Relaxed structures: CdSe/CdS0.5Te0.5 on ZnTe(001)

Each layer is strained to the substrate's lattice, and an alloy is one quasirandom cell.

Bulk CdS0.5Te0.5, strained in its (001) plane (CdS0.5Te0.5), relaxed in r2SCAN+rVV10:
{"group": "C2", "cell": {"a": 12.174, "b": 12.174, "c": 12.632, "beta": 90.0}, "sites": [["Cd", "2a", 0, 0.2482, 0], ["Cd", "2a", 0, 0.7697, 0], ["Cd", "2b", 0, 0.2317, 0.5], ["Cd", "2b", 0, 0.7487, 0.5], ["Cd", "4c", 0.0082, 0.0087, 0.7649], ["Cd", "4c", 0.0105, 0.4894, 0.766], ["Cd", "4c", 0.2309, 0.2497, 0.7503], ["Cd", "4c", 0.2396, 0.0101, 0.5151], ["Cd", "4c", 0.2412, 0.9917, 0.0141], ["Cd", "4c", 0.2495, 0.2512, 0.2205], ["S", "4c", 0.1167, 0.1252, 0.633], ["S", "4c", 0.1188, 0.1248, 0.1178], ["S", "4c", 0.1256, 0.8826, 0.8823], ["S", "4c", 0.1261, 0.3671, 0.8842], ["Te", "4c", 0.1252, 0.3692, 0.3683], ["Te", "4c", 0.1258, 0.8811, 0.3676], ["Te", "4c", 0.1307, 0.6254, 0.1178], ["Te", "4c", 0.1325, 0.6246, 0.6332]]}

A superlattice of the two layers (48 Cd, 14 S, 24 Se and 10 Te atoms), relaxed in r2SCAN:
96
Lattice="8.6083 0 0 0 8.6083 0 0 0 37.4145" pbc="T T T"
Cd 8.607 4.302 0.611
Cd 8.579 0.002 0.659
Cd 4.307 4.183 0.72
Cd 4.337 0.118 0.773
Se 2.123 0.02 2.233
Se 2.122 4.282 2.221
Se 6.487 4.283 2.232
Se 6.491 0.021 2.295
Cd 2.124 2.153 3.811
Cd 6.484 2.172 3.837
Cd 6.458 6.437 3.789
Cd 2.152 6.453 3.765
Se 4.297 2.155 5.344
Se 0.008 6.452 5.342
Se 4.298 6.452 5.334
Se 0.007 2.155 5.399
Cd 0.002 4.321 6.925
Cd 4.303 4.306 6.902
Cd 0.001 8.59 6.919
Cd 4.304 8.605 6.896
Se 2.159 4.305 8.465
Se 6.451 4.305 8.467
Se 2.158 8.604 8.465
Se 6.451 8.604 8.465
Cd 2.152 2.153 10.017
Cd 6.456 2.15 10.024
Cd 2.151 6.453 10.02
Cd 6.457 6.455 10.026
Se 0.004 2.158 11.579
Se 4.3 2.158 11.577
Se 0.004 6.448 11.579
Se 4.3 6.447 11.57
Cd 0.02 0 13.125
Cd 0.001 4.303 13.15
Cd 4.302 4.308 13.14
Cd 4.283 8.602 13.114
Se 6.45 8.596 14.635
Se 2.157 4.314 14.71
Se 6.451 4.314 14.7
Se 2.157 8.597 14.702
Cd 6.419 2.119 16.195
Cd 2.186 2.152 16.249
Cd 6.453 6.488 16.237
Cd 2.155 6.455 16.288
Se 8.584 2.11 17.727
Se 4.327 2.121 17.818
Se 4.327 6.495 17.826
Se 8.585 6.488 17.812
Cd 8.48 4.255 19.248
Cd 4.444 4.308 19.323
Cd 8.606 0.044 19.384
Cd 4.3 0.005 19.455
S 2.122 0.045 20.836
S 6.481 0.03 20.825
Te 2.128 4.277 20.896
S 6.49 4.267 20.85
Cd 6.565 6.46 22.187
Cd 6.466 2.135 22.314
Cd 2.012 6.64 22.386
Cd 2.15 1.986 22.512
S 4.367 2.069 23.821
S 8.549 2.094 23.829
S 8.531 6.521 23.838
Te 4.354 6.512 23.904
Cd 8.59 4.31 25.154
Cd 8.467 0.005 25.343
Cd 4.305 4.104 25.345
Cd 4.467 0.179 25.552
Te 2.1 0.059 27.048
S 6.532 0.079 27.03
Te 2.084 4.231 27.029
Te 6.512 4.257 27.047
Cd 6.457 6.639 28.534
Cd 6.609 1.997 28.726
Cd 2.17 6.438 28.731
Cd 1.973 2.152 28.925
Te 4.354 2.096 30.412
S 8.528 2.074 30.42
Te 4.379 6.527 30.43
Te 8.549 6.51 30.411
Cd 8.427 4.138 31.9
Cd 8.605 0.146 32.115
Cd 4.508 4.305 32.112
Cd 4.299 0.019 32.308
Te 2.096 4.25 33.544
S 2.087 0.079 33.622
S 6.517 0.061 33.63
S 6.542 4.239 33.636
Cd 6.639 6.458 34.941
Cd 1.953 6.591 35.063
Cd 6.475 2.142 35.152
Cd 2.15 2.048 35.275
Te 4.33 6.478 36.539
S 4.342 2.127 36.607
S 8.582 2.129 36.636
S 8.565 6.479 36.629
